Relaxed crystal structures

Pt2CdBi (P-6m2), relaxed in r2SCAN:
{"group": "P-6m2", "cell": {"a": 4.233, "c": 5.51}, "sites": [["Pt", "2g", 0, 0, 0.2436], ["Cd", "1c", "1/3", "2/3", 0], ["Bi", "1f", "2/3", "1/3", 0.5]]}

Pt2SnSi (Pmn21), relaxed in r2SCAN:
{"group": "Pmn2_1", "cell": {"a": 3.607, "b": 6.288, "c": 6.091}, "sites": [["Pt", "2a", 0, 0.7883, 0.2], ["Pt", "2a", 0, 0.2177, 0.31], ["Si", "2a", 0, 0.9333, 0.587], ["Sn", "2a", 0, 0.4504, 0.9231]]}

Pt2GeSi (Pmn21), relaxed in r2SCAN:
{"group": "Pmn2_1", "cell": {"a": 3.635, "b": 5.749, "c": 6.028}, "sites": [["Pt", "2a", 0, 0.7573, 0.195], ["Pt", "2a", 0, 0.2347, 0.3075], ["Si", "2a", 0, 0.9325, 0.586], ["Ge", "2a", 0, 0.4354, 0.9179]]}

Pt2PdSi (Imma), relaxed in r2SCAN:
{"group": "Imma", "cell": {"a": 5.583, "b": 7.848, "c": 5.388}, "sites": [["Pt", "8g", 0.25, 0.9536, 0.25], ["Pd", "4e", 0, 0.25, 0.1127], ["Si", "4e", 0, 0.25, 0.5414]]}

Pt2SnSi (Pmmn), relaxed in r2SCAN:
{"group": "Pmmn", "origin": 2, "cell": {"a": 3.89, "b": 5.409, "c": 6.828}, "sites": [["Pt", "4e", 0.25, 0.0044, 0.2134], ["Sn", "2a", 0.25, 0.25, 0.5809], ["Si", "2b", 0.25, 0.75, 0.9161]]}

Pt2SnSi (P21/m), relaxed in r2SCAN:
{"group": "P2_1/m", "cell": {"a": 5.684, "b": 3.824, "c": 6.52, "beta": 90.17}, "sites": [["Pt", "2e", 0.9877, 0.25, 0.2538], ["Pt", "2e", 0.502, 0.25, 0.3259], ["Si", "2e", 0.203, 0.25, 0.5831], ["Sn", "2e", 0.7115, 0.25, 0.9116]]}

Pt2SnSi (P21/c), relaxed in r2SCAN:
{"group": "P2_1/c", "cell": {"a": 7.653, "b": 5.781, "c": 7.255, "beta": 119.41}, "sites": [["Pt", "4e", 0.1948, 0.0023, 0.0047], ["Pt", "4e", 0.2228, 0.014, 0.4468], ["Sn", "4e", 0.423, 0.7077, 0.3345], ["Si", "4e", 0.0826, 0.1936, 0.6571]]}

Pt2SnSi (P212121), relaxed in r2SCAN:
{"group": "P2_12_12_1", "cell": {"a": 5.435, "b": 6.555, "c": 8.112}, "sites": [["Pt", "4a", 0.2035, 0.0643, 0.1318], ["Pt", "4a", 0.2072, 0.4495, 0.927], ["Sn", "4a", 0.0111, 0.316, 0.6243], ["Si", "4a", 0.0639, 0.8619, 0.3568]]}
